Relaxed surfaces of Ag2BeSnS4 (I-42m)

Miller indices refer to the conventional cell with roughly a = 5.2 Å, c = 12.2 Å. A slab's termination, or an adsorbate's site, needn't be the most stable one. Unless it was free, the lattice is the bulk crystal's, which may come from another functional.

A (001) slab (6 Ag, 3 Be, 12 S and 3 Sn atoms), relaxed in r2SCAN+rVV10:
24
Lattice="5.222 0 0 0 5.222 0 0 0 32.7368" pbc="T T F"
Ag 0 2.611 8.172
S 3.818 0.942 8.907
S 1.404 4.28 8.907
Be 0 0 10.244
Sn 2.611 2.611 10.248
S 1.135 1.216 11.58
S 4.087 4.006 11.58
Ag 2.611 0 13.252
Ag 0 2.611 13.368
S 3.771 1.417 15.043
S 1.451 3.805 15.043
Sn 0 0 16.368
Be 2.611 2.611 16.368
S 1.451 1.417 17.694
S 3.771 3.805 17.694
Ag 0 2.611 19.368
Ag 2.611 0 19.485
S 4.087 1.216 21.157
S 1.135 4.006 21.157
Be 0 0 22.493
Sn 2.611 2.611 22.489
S 1.404 0.942 23.83
S 3.818 4.28 23.83
Ag 0 2.611 24.565

A (215) slab (14 Ag, 7 Be, 28 S and 7 Sn atoms), relaxed in r2SCAN+rVV10 with the first 21 atoms held:
56
Lattice="10.2729 0 0 -3.6367 9.6076 0 0 0 25.9114" pbc="T T F"
S 5.621 3.853 10.886
Be 3.637 4.584 11.112
S 8.542 0.697 11.505
Ag 6.119 1.45 11.534
S 7.211 7.152 11.48
Sn 4.964 7.924 11.956
S -0.535 3.707 12.266
Ag 7.446 4.791 12.379
S 1.639 0.926 12.575
Be -0.345 1.657 12.801
S 3.229 4.226 13.168
S 0.923 7.378 13.194
Ag -1.5 8.132 13.223
Sn 0.982 4.998 13.645
S 5.756 0.781 13.955
Ag 3.464 1.865 14.067
S 4.294 7.608 14.263
Be 2.31 8.339 14.49
S 9.52 1.3 14.857
S 7.215 4.452 14.883
Ag 4.791 5.205 14.912
S 5.439 2.694 7.086
S 3.303 9.406 7.421
Ag 3.433 3.483 8.002
S 6.505 6.467 7.969
Be 5.557 0.935 8.198
Ag 4.357 7.524 8.454
S 8.819 3.303 8.647
Sn 6.594 4.171 8.656
S -2.761 9.571 8.73
Ag 8.693 0.81 8.77
S -0.643 6.908 8.858
Be -2.565 7.533 9.357
S 4.513 0.36 9.913
S 2.099 3.667 9.916
Ag -0.426 4.965 10.13
Sn 2.219 1.23 10.24
S 3.387 6.641 10.614
Ag 0.735 7.501 10.709
Sn 7.285 2.07 15.325
S -1.894 7.524 15.64
S 0.347 4.7 15.937
Ag 6.029 8.435 15.947
Ag 1.158 2.315 16.079
Be -1.613 5.494 16.152
S 1.793 8.049 16.459
S 3.285 1.468 16.712
Ag 2.512 5.75 16.831
Be 4.823 2.578 17.337
Sn -0.473 8.572 17.561
S 6.719 1.949 17.657
S 4.399 4.579 17.687
Ag 3.671 9.03 17.676
Sn 6.254 6.171 17.853
S -1.919 5.237 18.199
S 5.763 8.335 18.624

A (102) slab (12 Ag, 6 Be, 24 S and 6 Sn atoms), relaxed in r2SCAN+rVV10:
48
Lattice="5.222 0 0 0 16.0784 0 0 0 24.7863" pbc="T T F"
S 1.564 3.814 6.869
S 1.572 11.552 6.919
S 1.234 8.192 7.396
S 1.148 15.963 7.719
Ag 2.231 5.96 7.818
Be 2.271 9.952 7.821
Ag 2.695 13.316 7.974
Sn 2.251 1.919 8.063
Ag 0.156 12.16 8.871
Ag 0.302 4.15 9.087
S 3.802 10.118 9.23
S 4.211 1.955 9.445
Sn 5.184 8.134 9.437
Be 0.037 0.045 9.484
S 4.11 14.385 9.567
S 3.872 6.108 9.687
S 1.203 0.283 11.26
Ag 2.551 2.414 11.314
S 1.411 4.634 11.372
Be 2.642 6.377 11.428
S 1.469 8.151 11.352
Ag 2.592 10.447 11.44
S 1.087 12.469 11.524
Sn 2.585 14.356 11.456
Sn 5.196 4.674 13.33
S 3.698 6.561 13.263
Ag 5.203 8.582 13.346
S 4.08 10.878 13.434
Be 0.031 12.653 13.358
S 4.022 14.396 13.415
Ag 5.162 0.537 13.473
S 3.814 2.668 13.526
S 1.261 12.922 15.099
S 1.499 4.645 15.219
S 1.601 0.996 15.341
Be 2.648 2.907 15.302
Sn 2.573 10.895 15.349
S 1.191 8.911 15.557
Ag 2.913 14.88 15.7
Ag 2.767 6.869 15.915
Sn 4.862 1.032 16.723
Ag 0.084 5.714 16.812
Be 4.882 9.078 16.965
Ag 4.842 13.069 16.968
S 3.759 3.066 17.068
S 3.845 10.837 17.391
S 4.183 7.478 17.867
S 4.175 15.216 17.918

A (112) slab (8 Ag, 4 Be, 16 S and 4 Sn atoms), relaxed in r2SCAN+rVV10 with the first 16 atoms held:
32
Lattice="7.141 0 0 0 7.385 0 0 0 24.9332" pbc="T T F"
S 2.183 3.692 10.361
S 1.994 0 10.673
S 6.007 1.664 10.727
S 6.007 5.721 10.727
Be 0 0 11.412
Ag 3.571 1.846 11.412
Sn 0 3.692 11.412
Ag 3.571 5.539 11.412
S 0.274 0 13.521
S 0.085 3.692 13.834
S 4.098 2.029 13.888
S 4.098 5.356 13.888
Sn 5.232 0 14.573
Ag 1.661 1.846 14.573
Be 5.232 3.692 14.573
Ag 1.661 5.539 14.573
S 3.836 3.692 7.373
S 0.891 2.003 7.459
S 0.891 5.382 7.459
S 4.359 0 7.551
Ag 5.535 2.17 8.061
Ag 5.535 5.215 8.061
Sn 2.018 0 8.213
Be 1.946 3.692 8.225
S 5.445 3.692 16.62
S 5.318 0 17.009
Ag 7.062 1.92 17.049
Ag 7.062 5.465 17.049
Be 3.26 0 17.226
S 2.285 1.74 17.201
S 2.285 5.645 17.201
Sn 3.564 3.692 18.311

A (213) slab (12 Ag, 6 Be, 24 S and 6 Sn atoms), relaxed in r2SCAN+rVV10 with the first 18 atoms held:
48
Lattice="7.141 0 0 1.9093 11.5195 0 0 0 26.2527" pbc="T T F"
Ag 1.661 8.01 10.948
S 2.189 0.053 11.252
S 5.505 2.105 11.456
Be 5.232 9.785 11.455
Ag 6.893 0.041 11.961
S 2.189 3.955 12.366
Sn 3.322 1.817 12.468
S 5.317 5.57 12.77
Ag 6.893 3.592 12.974
S 2.189 7.155 13.278
Be 3.322 5.367 13.481
S 5.505 9.207 13.483
Ag 6.893 7.143 13.987
S 2.189 11.057 14.392
Sn 3.322 8.918 14.494
S 3.407 1.152 14.796
Ag 6.893 10.693 15
S 7.42 2.737 15.305
S 6.273 9.157 7.29
S 2.315 11.363 7.36
Ag 3.958 9.787 8.008
S 4.049 1.538 8.188
Sn 7.275 11.104 8.274
S 7.004 3.112 8.574
Ag 1.612 1.47 8.849
S 4.034 4.55 9.081
Be 6.422 8.447 9.197
Be 5.188 2.793 9.429
S 7.318 6.568 9.463
Ag 1.647 4.184 9.8
S 4.254 8.345 10.213
Sn 5.191 6.066 10.456
S 7.19 9.988 10.557
S 3.629 4.622 15.416
Be 1.412 0.972 15.558
Ag 5.092 2.34 16.27
Ag 5.012 6.346 16.439
S 7.405 6.539 16.46
Sn 1.509 4.408 16.593
S 3.386 8.249 16.832
Be 8.474 8.152 17.013
S 7.473 9.807 17.416
Ag 5.111 10.156 17.4
S 1.704 0.521 17.574
Ag 3.241 2.323 18.585
S 5.605 2.051 18.663
S 1.651 4.104 18.893
Sn 8.707 11.449 19.038

A (213) slab (12 Ag, 6 Be, 24 S and 6 Sn atoms), relaxed in r2SCAN+rVV10 with the first 18 atoms held:
48
Lattice="7.141 0 0 1.9093 11.5195 0 0 0 26.2527" pbc="T T F"
Ag 1.661 8.01 10.948
S 2.189 0.053 11.252
S 5.505 2.105 11.456
Be 5.232 9.785 11.455
Ag 6.893 0.041 11.961
S 2.189 3.955 12.366
Sn 3.322 1.817 12.468
S 5.317 5.57 12.77
Ag 6.893 3.592 12.974
S 2.189 7.155 13.278
Be 3.322 5.367 13.481
S 5.505 9.207 13.483
Ag 6.893 7.143 13.987
S 2.189 11.057 14.392
Sn 3.322 8.918 14.494
S 3.407 1.152 14.796
Ag 6.893 10.693 15
S 7.42 2.737 15.305
S 6.233 9.167 7.295
S 2.275 11.371 7.37
Ag 3.918 9.794 8.017
S 4.013 1.551 8.198
Sn 7.233 11.119 8.274
S 7.021 3.103 8.555
Ag 1.553 1.393 8.965
S 4.014 4.56 9.083
Be 6.409 8.453 9.197
Be 5.185 2.808 9.402
S 7.304 6.579 9.461
Ag 1.612 4.153 9.864
S 4.241 8.351 10.222
Sn 5.179 6.07 10.452
S 7.181 9.992 10.558
S 3.624 4.622 15.413
Be 1.41 0.972 15.545
Ag 5.092 2.355 16.258
Ag 5.009 6.343 16.439
S 7.404 6.538 16.462
Sn 1.512 4.407 16.61
S 3.386 8.247 16.832
Be 8.472 8.151 17.018
S 7.475 9.809 17.426
Ag 5.112 10.149 17.399
S 1.699 0.512 17.552
S 5.621 2.063 18.648
Ag 3.245 2.293 18.561
S 1.707 4.127 18.904
Sn 8.712 11.466 19.026

A (211) slab (10 Ag, 5 Be, 20 S and 5 Sn atoms), relaxed in r2SCAN+rVV10 with the first 15 atoms held:
40
Lattice="7.141 0 0 1.4131 10.1752 0 0 0 25.7145" pbc="T T F"
S 3.238 2.294 10.909
Ag 4.984 8.165 11.214
S 2.547 8.737 11.633
Sn 3.322 4.55 11.788
S 1.139 5.53 12.169
Ag 1.661 0.935 12.361
S 6.366 1.64 12.44
Be 1.413 7.495 12.935
S 6.56 8.184 13.203
Ag 6.893 3.88 13.508
S 4.456 4.452 13.927
Sn 5.232 0.265 14.082
S 3.049 1.245 14.463
Ag 4.984 6.825 14.655
S 2.547 7.53 14.733
S 2.938 4.025 7.409
Sn 4.718 2.303 7.452
S 2.522 10.09 7.66
S 1.222 6.649 8.392
Ag 4.739 10.003 8.417
Ag 1.628 2.229 8.706
Be 2.929 5.576 8.667
S 6.334 2.863 9.32
Sn 1.539 8.798 9.42
S 6.507 9.829 9.946
Ag 6.954 5.23 9.967
S 4.393 5.916 10.093
Be 5.3 1.682 10.672
Be 3.279 3.091 15.369
S 1.269 3.978 15.637
S 6.724 0.315 16
Ag 3.57 9.54 16.024
Ag 6.4 2.852 16.426
Sn 1.485 6.26 16.513
S 6.491 7.545 16.808
Be 6.671 9.584 17.019
S 4.116 2.61 17.284
Ag 4.508 6.738 17.722
S 3.759 0.55 17.753
S 2.433 6.272 18.642

A (113) slab (16 Ag, 8 Be, 32 S and 8 Sn atoms), relaxed in r2SCAN+rVV10 with the first 24 atoms held:
64
Lattice="7.385 0 0 3.6925 16.4969 0 0 0 24.8662" pbc="T T F"
S 7.385 11.157 10.482
Sn 3.692 9.059 10.826
Be 7.385 9.059 10.826
S 5.721 15.086 11.304
S 9.049 15.086 11.304
Ag 5.539 12.563 11.51
Ag 9.231 12.563 11.51
S 7.385 1.914 11.58
S 3.692 1.669 11.851
Sn 3.692 16.067 12.194
Be 7.385 16.067 12.194
S 2.029 5.597 12.672
S 5.356 5.597 12.672
Ag 1.846 3.075 12.878
Ag 5.539 3.075 12.878
S 7.385 8.923 12.948
S 3.692 8.678 13.219
Be 3.692 6.579 13.562
Sn 7.385 6.579 13.562
S 5.356 12.606 14.04
S 9.414 12.606 14.04
Ag 5.539 10.084 14.246
Ag 9.231 10.084 14.246
S 7.385 15.932 14.316
S 5.437 11.192 6.884
S 9.333 11.192 6.884
S 3.692 13.786 7.687
S 7.385 14.403 7.914
Ag 5.687 9.157 8.019
Ag 9.083 9.157 8.019
Be 3.692 11.796 8.017
Sn 7.385 12.016 8.128
S 1.691 1.304 8.433
S 5.694 1.304 8.433
Ag 5.182 15.355 8.603
Ag 9.588 15.355 8.603
S 7.385 4.109 8.754
S 3.692 4.542 9.296
Be 7.385 2.152 9.403
Sn 3.692 2.152 9.466
S 5.724 7.924 10.016
S 9.046 7.924 10.016
S 3.692 11.391 10.156
Ag 1.465 5.086 10.314
Ag 5.92 5.086 10.314
S 3.692 15.659 14.586
Be 3.692 13.521 15.005
Sn 7.385 13.591 14.973
Ag 1.76 0.837 15.075
Ag 5.625 0.837 15.075
S 1.752 3.176 15.552
S 5.633 3.176 15.552
S 3.692 6.401 15.605
Be 7.385 4.12 15.779
S 7.385 6.192 15.964
Ag 1.921 7.922 16.341
Ag 5.464 7.922 16.341
Sn 3.692 4.216 16.907
S 5.651 10.224 16.9
S 9.119 10.224 16.9
S 3.692 13.654 17.021
Be 7.385 11.232 17.101
S 7.385 13.246 17.324
Sn 3.692 11.447 18.099

A (113) slab (16 Ag, 8 Be, 32 S and 8 Sn atoms), relaxed in r2SCAN+rVV10 with the first 24 atoms held:
64
Lattice="7.385 0 0 3.6925 16.4969 0 0 0 24.8662" pbc="T T F"
S 7.385 11.157 10.482
Sn 3.692 9.059 10.826
Be 7.385 9.059 10.826
S 5.721 15.086 11.304
S 9.049 15.086 11.304
Ag 5.539 12.563 11.51
Ag 9.231 12.563 11.51
S 7.385 1.914 11.58
S 3.692 1.669 11.851
Sn 3.692 16.067 12.194
Be 7.385 16.067 12.194
S 2.029 5.597 12.672
S 5.356 5.597 12.672
Ag 1.846 3.075 12.878
Ag 5.539 3.075 12.878
S 7.385 8.923 12.948
S 3.692 8.678 13.219
Be 3.692 6.579 13.562
Sn 7.385 6.579 13.562
S 5.356 12.606 14.04
S 9.414 12.606 14.04
Ag 5.539 10.084 14.246
Ag 9.231 10.084 14.246
S 7.385 15.932 14.316
S 5.434 11.175 6.872
S 9.336 11.175 6.872
S 3.692 13.816 7.61
Ag 5.667 9.144 8.014
Ag 9.103 9.144 8.014
Be 3.692 11.822 7.986
S 7.385 14.377 7.959
Sn 7.385 11.988 8.117
S 1.691 1.277 8.426
S 5.694 1.277 8.426
Ag 5.188 15.282 8.689
Ag 9.582 15.282 8.689
S 7.385 4.112 8.759
S 3.692 4.534 9.312
Sn 3.692 2.127 9.45
Be 7.385 2.134 9.383
S 5.723 7.923 10.018
S 9.047 7.923 10.018
S 3.692 11.396 10.143
Ag 1.469 5.07 10.317
Ag 5.916 5.07 10.317
S 3.692 15.66 14.58
Be 3.692 13.527 15.001
Sn 7.385 13.592 14.985
Ag 1.761 0.84 15.075
Ag 5.624 0.84 15.075
S 1.75 3.179 15.553
S 5.635 3.179 15.553
S 3.692 6.396 15.602
Be 7.385 4.127 15.782
S 7.385 6.199 15.963
Ag 1.935 7.926 16.342
Ag 5.45 7.926 16.342
Sn 3.692 4.214 16.905
S 5.654 10.227 16.9
S 9.116 10.227 16.9
S 3.692 13.688 17.015
Be 7.385 11.241 17.106
S 7.385 13.246 17.331
Sn 3.692 11.479 18.042

A (110) slab (6 Ag, 3 Be, 12 S and 3 Sn atoms), relaxed in r2SCAN+rVV10:
24
Lattice="7.141 0 0 -3.3224 6.3211 0 0 0 25.4774" pbc="T T F"
S 4.148 4.283 7.808
S 0.82 1.681 7.967
Ag -1.165 2.902 8.236
Sn 2.116 3.533 8.945
S 1.677 5.942 8.866
Be 3.812 6.083 8.975
Ag 3.594 0.367 10.749
S -2.223 5.866 10.766
S 2.808 2.73 11.125
Ag 5.246 3.377 11.113
Sn 7.013 0.164 12.739
S -0.25 2.606 12.739
Be 1.714 3.467 12.739
S 1.452 5.563 12.739
S 2.808 2.73 14.352
Ag 5.246 3.377 14.364
Ag 3.594 0.367 14.729
S -2.223 5.866 14.711
Sn 2.116 3.533 16.533
Be 3.812 6.083 16.503
S 1.677 5.942 16.611
Ag -1.165 2.902 17.242
S 0.82 1.681 17.511
S 4.148 4.283 17.67

A (113) slab (16 Ag, 8 Be, 32 S and 8 Sn atoms), relaxed in r2SCAN+rVV10 with the first 24 atoms held:
64
Lattice="7.385 0 0 3.6925 16.4969 0 0 0 25.5503" pbc="T T F"
Sn 3.692 9.059 10.826
Be 7.385 9.059 10.826
S 5.721 15.086 11.304
S 9.049 15.086 11.304
Ag 5.539 12.563 11.51
Ag 9.231 12.563 11.51
S 7.385 1.914 11.58
S 3.692 1.669 11.851
Sn 3.692 16.067 12.194
Be 7.385 16.067 12.194
S 2.029 5.597 12.672
S 5.356 5.597 12.672
Ag 1.846 3.075 12.878
Ag 5.539 3.075 12.878
S 7.385 8.923 12.948
S 3.692 8.678 13.219
Be 3.692 6.579 13.562
Sn 7.385 6.579 13.562
S 5.356 12.606 14.04
S 9.414 12.606 14.04
Ag 5.539 10.084 14.246
Ag 9.231 10.084 14.246
S 7.385 15.932 14.316
S 3.692 15.687 14.587
S 9.315 11.212 6.936
S 5.349 10.985 7.154
S 3.706 13.76 7.642
S 7.377 14.343 7.941
Ag 9.148 9.146 8.021
Be 3.678 11.776 8.109
Sn 7.299 11.925 8.128
S 1.67 1.309 8.444
S 5.68 1.285 8.438
Ag 5.181 15.325 8.594
Ag 9.585 15.294 8.607
S 7.336 4.148 8.796
S 3.678 4.563 9.308
Be 7.354 2.167 9.406
Sn 3.686 2.16 9.456
S 5.713 8.131 9.876
S 9.042 7.941 10.031
Ag 5.872 5.397 10.185
Ag 1.458 5.156 10.28
S 3.661 11.432 10.255
S 7.399 11.181 10.516
Sn 7.372 13.588 14.917
Be 3.732 13.578 14.998
Ag 1.773 0.858 15.077
Ag 5.609 0.864 15.079
S 1.754 3.186 15.567
S 5.64 3.197 15.567
S 3.668 6.386 15.605
Be 7.393 4.144 15.793
S 7.418 6.212 15.972
Ag 5.453 7.871 16.325
Ag 1.979 7.985 16.349
Sn 3.692 4.222 16.921
S 5.703 10.156 16.924
S 9.216 10.288 16.942
S 4.095 13.7 17.022
Be 7.427 11.148 17.123
S 7.108 13.177 17.324
Ag 9.259 13.989 17.524
Sn 3.839 11.428 18.203

A (323) slab (16 Ag, 8 Be, 32 S and 8 Sn atoms), relaxed in r2SCAN+rVV10 with the first 24 atoms held:
64
Lattice="10.2729 0 0 4.3266 11.8891 0 0 0 25.045" pbc="T T F"
S 9.698 9.023 10.544
Be 9.291 6.94 10.68
Ag 5.481 8.177 11.022
S 5.713 10.704 10.952
S 4.172 1.241 11.297
S 12.615 11.742 11.294
Sn 11.945 9.415 11.363
Ag 8.136 10.652 11.704
S 10.681 2.083 11.909
Be 0 0 12.045
S 6.695 3.763 12.316
Ag 6.464 1.237 12.386
Sn 2.654 2.474 12.727
S 3.325 4.802 12.659
S 9.481 6.19 12.661
Ag 9.118 3.712 13.069
S 5.717 7.032 13.274
Be 5.309 4.949 13.41
S 12.004 8.712 13.681
Ag 11.773 6.186 13.751
S 8.634 9.751 14.023
S 4.517 11.139 14.026
Sn 7.963 7.423 14.092
Ag 4.154 8.66 14.433
S 11.437 8.91 7.061
S 7.314 10.313 7.208
Sn 9.895 7.008 7.406
S 13.837 11.076 7.665
S 5.324 1.005 8.097
Ag 9.723 10.494 8.102
Ag 7.307 8.232 8.274
Be 12.996 9.328 8.265
S 2.063 1.912 8.423
Sn 5.749 11.504 8.648
Ag 7.569 0.533 8.711
S 8.248 2.922 8.714
S 4.455 4.09 8.986
Be 3.989 2.035 9.296
S 10.645 5.841 9.533
Ag 10.575 3.346 9.588
Sn 6.642 4.22 9.928
S 3.171 8.165 9.914
S 7.301 6.621 9.978
Ag 2.788 5.524 10.209
S 6.771 0.086 14.7
Be 10.517 9.917 14.884
S 2.624 1.775 15.083
Ag 5.161 1.776 15.219
S 5.353 4.248 15.352
Ag 6.705 10.829 15.397
S 9.693 2.833 15.498
Sn 9.042 0.446 15.585
Be 1.394 3.31 15.701
Ag 7.693 4.07 15.716
S 1.913 5.195 16.211
S 8.287 6.499 16.305
Ag 10.771 7.151 16.507
S 5.128 7.711 16.838
Be 7.123 7.995 17.001
S 10.187 9.495 16.958
Sn 4.243 5.284 17.379
Ag 4.088 9.725 17.351
S 8.103 9.716 17.399
S 13.537 11.836 17.854

A (111) slab (12 Ag, 6 Be, 24 S and 6 Sn atoms), relaxed in r2SCAN+rVV10 with the first 19 atoms held:
48
Lattice="7.385 0 0 -3.6925 12.77 0 0 0 24.796" pbc="T T F"
Be 0 6.919 10.527
Sn 3.692 6.919 10.527
S 3.692 1.855 10.735
S 0 1.749 11.084
Ag 1.846 3.459 11.41
Ag 5.539 3.459 11.41
S -2.029 11.502 11.911
S 2.029 11.502 11.911
Be 0 0 12.294
Sn 3.692 0 12.294
S 0 7.706 12.502
S 3.692 7.6 12.852
Ag -1.846 9.311 13.178
Ag 1.846 9.311 13.178
S 2.029 4.583 13.678
S 5.356 4.583 13.678
Sn 0 5.851 14.061
Be 3.692 5.851 14.061
S 0 0.787 14.27
S 3.692 2.441 7.314
S 0 3.066 7.567
S -1.689 12.484 8.294
S 1.689 12.484 8.294
Ag 2.216 3.93 8.382
Ag 5.169 3.93 8.382
Be 3.692 0.933 8.727
Sn 0 0.976 8.774
S 0 8.427 9.177
S 3.692 8.962 9.235
Ag -1.525 10.243 9.448
Ag 1.525 10.243 9.448
S 1.683 5.648 10.055
S 5.702 5.648 10.055
S 3.692 0.681 14.658
Ag 1.758 2.408 15.011
Ag 5.627 2.408 15.011
Be 0 11.499 15.358
S -1.74 10.525 15.56
S 1.74 10.525 15.56
S 3.692 6.565 16.011
Ag -1.818 8.188 16.036
Ag 1.818 8.188 16.036
Sn 3.692 12.085 16.328
S 0 6.391 16.436
Be 0 4.41 17.097
S 1.686 3.336 17.377
S 5.699 3.336 17.377
Sn 3.692 4.768 17.762

A (111) slab (12 Ag, 6 Be, 24 S and 6 Sn atoms), relaxed in r2SCAN+rVV10 with the first 19 atoms held:
48
Lattice="7.385 0 0 -3.6925 12.77 0 0 0 24.796" pbc="T T F"
Be 0 6.919 10.527
Sn 3.692 6.919 10.527
S 3.692 1.855 10.735
S 0 1.749 11.084
Ag 1.846 3.459 11.41
Ag 5.539 3.459 11.41
S -2.029 11.502 11.911
S 2.029 11.502 11.911
Be 0 0 12.294
Sn 3.692 0 12.294
S 0 7.706 12.502
S 3.692 7.6 12.852
Ag -1.846 9.311 13.178
Ag 1.846 9.311 13.178
S 2.029 4.583 13.678
S 5.356 4.583 13.678
Sn 0 5.851 14.061
Be 3.692 5.851 14.061
S 0 0.787 14.27
S 3.692 2.444 7.309
S 0 3.074 7.584
S -1.689 12.468 8.299
S 1.689 12.468 8.299
Ag 2.217 3.922 8.383
Ag 5.168 3.922 8.383
Be 3.692 0.915 8.712
Sn 0 0.958 8.767
S 0 8.449 9.174
S 3.692 8.973 9.259
Ag -1.541 10.227 9.597
Ag 1.541 10.227 9.597
S 1.684 5.648 10.051
S 5.701 5.648 10.051
S 3.692 0.682 14.651
Ag 1.753 2.414 15.031
Ag 5.632 2.414 15.031
Be 0 11.501 15.352
S -1.739 10.526 15.553
S 1.739 10.526 15.553
S 3.692 6.558 16.008
Ag -1.832 8.189 16.034
Ag 1.832 8.189 16.034
Sn 3.692 12.083 16.319
S 0 6.401 16.432
Be 0 4.413 17.102
S 1.691 3.348 17.386
S 5.694 3.348 17.386
Sn 3.692 4.789 17.803

A (103) slab (8 Ag, 4 Be, 16 S and 4 Sn atoms), relaxed in r2SCAN+rVV10 with the first 12 atoms held:
32
Lattice="5.222 0 0 -2.611 9.9355 0 0 0 26.6087" pbc="T T F"
Ag 2.611 9.401 11.377
S 4.046 1.661 11.86
Be 0 3.404 12.181
S -1.176 5.146 12.501
Ag 0 7.342 12.984
S -1.435 9.335 13.625
Sn 2.611 1.345 13.787
S 1.176 3.291 13.949
Ag 2.611 5.284 14.59
S 1.435 7.48 15.072
Be 2.611 9.222 15.393
S 4.046 1.029 15.714
S 4.079 1.768 7.232
S 1.027 7.751 7.201
Sn 2.192 9.603 7.974
S -1.351 5.89 8.549
Ag -0.33 3.615 8.556
Be -0.054 7.48 8.96
S -1.088 9.388 9.365
Ag 2.904 1.639 9.529
S 1.268 3.491 10.441
Sn 2.626 5.504 10.556
S 1.145 7.418 10.749
Ag 0.247 3.174 16.467
S 3.685 5.143 16.862
Sn -0.148 7.153 16.923
S -1.291 9.301 17.084
Ag 2.719 1.931 17.446
Be 2.082 5.023 18.234
Ag 2.405 8.376 18.588
S 1.345 3.286 18.743
S 0.956 6.598 19.034
